Relaxed crystal structures

Cu4CdGe2S7 (Cc), relaxed in r2SCAN:
{"group": "Cc", "cell": {"a": 16.798, "b": 6.52, "c": 9.795, "beta": 92.35}, "sites": [["Cu", "4a", 0, 0.1476, 0], ["Cu", "4a", 0.0712, 0.3214, 0.3485], ["Cu", "4a", 0.2084, 0.3367, 0.0669], ["Cu", "4a", 0.2771, 0.1724, 0.4353], ["Cd", "4a", 0.4277, 0.1694, 0.1465], ["Ge", "4a", 0.1395, 0.1669, 0.706], ["Ge", "4a", 0.3508, 0.337, 0.7754], ["S", "4a", 0.0438, 0.3348, 0.8159], ["S", "4a", 0.1052, 0.1545, 0.1551], ["S", "4a", 0.1693, 0.3343, 0.5172], ["S", "4a", 0.2468, 0.1621, 0.872], ["S", "4a", 0.3064, 0.3446, 0.2369], ["S", "4a", 0.3869, 0.1929, 0.5799], ["S", "4a", 0.4577, 0.3324, 0.9203]]}

CdAu4Ge2S7 (Cc), relaxed in r2SCAN:
{"group": "Cc", "cell": {"a": 17.851, "b": 6.825, "c": 10.723, "beta": 97.34}, "sites": [["Au", "4a", 0, 0.0234, 0], ["Au", "4a", 0.1038, 0.239, 0.3389], ["Au", "4a", 0.255, 0.2856, 0.0375], ["Au", "4a", 0.2465, 0.2702, 0.5026], ["Cd", "4a", 0.4163, 0.1715, 0.1324], ["Ge", "4a", 0.1179, 0.1985, 0.7], ["Ge", "4a", 0.3355, 0.3367, 0.7583], ["S", "4a", 0.03, 0.3181, 0.8017], ["S", "4a", 0.107, 0.1156, 0.1388], ["S", "4a", 0.1266, 0.3962, 0.5348], ["S", "4a", 0.2357, 0.1734, 0.8308], ["S", "4a", 0.3096, 0.3421, 0.2446], ["S", "4a", 0.371, 0.2005, 0.5855], ["S", "4a", 0.4331, 0.2613, 0.901]]}

Cu4CdSi2S7 (Cc), relaxed in r2SCAN:
{"group": "Cc", "cell": {"a": 16.528, "b": 6.427, "c": 9.706, "beta": 92.05}, "sites": [["Cu", "4a", 0, 0.1373, 0], ["Cu", "4a", 0.0708, 0.3179, 0.3478], ["Cu", "4a", 0.2093, 0.3331, 0.0656], ["Cu", "4a", 0.2767, 0.1731, 0.436], ["Cd", "4a", 0.4292, 0.1711, 0.1486], ["Si", "4a", 0.1402, 0.1702, 0.7052], ["Si", "4a", 0.3489, 0.3355, 0.7719], ["S", "4a", 0.0481, 0.3288, 0.8149], ["S", "4a", 0.1068, 0.1402, 0.1567], ["S", "4a", 0.1669, 0.3322, 0.523], ["S", "4a", 0.2465, 0.1653, 0.8607], ["S", "4a", 0.3071, 0.3549, 0.238], ["S", "4a", 0.3859, 0.1961, 0.5847], ["S", "4a", 0.4506, 0.3258, 0.9133]]}

Cu4ZnGe2S7 (Cc), relaxed in r2SCAN:
{"group": "Cc", "cell": {"a": 16.613, "b": 6.429, "c": 9.672, "beta": 92.63}, "sites": [["Cu", "4a", 0, 0.1536, 0], ["Cu", "4a", 0.0693, 0.3261, 0.3535], ["Cu", "4a", 0.2126, 0.3363, 0.0725], ["Cu", "4a", 0.2817, 0.1691, 0.436], ["Zn", "4a", 0.4276, 0.1718, 0.1465], ["Ge", "4a", 0.1384, 0.1666, 0.7037], ["Ge", "4a", 0.3541, 0.3327, 0.7798], ["S", "4a", 0.037, 0.332, 0.8056], ["S", "4a", 0.106, 0.1608, 0.1574], ["S", "4a", 0.1727, 0.3349, 0.5156], ["S", "4a", 0.2464, 0.166, 0.8725], ["S", "4a", 0.3164, 0.338, 0.2356], ["S", "4a", 0.3909, 0.1701, 0.5874], ["S", "4a", 0.4577, 0.3263, 0.9373]]}
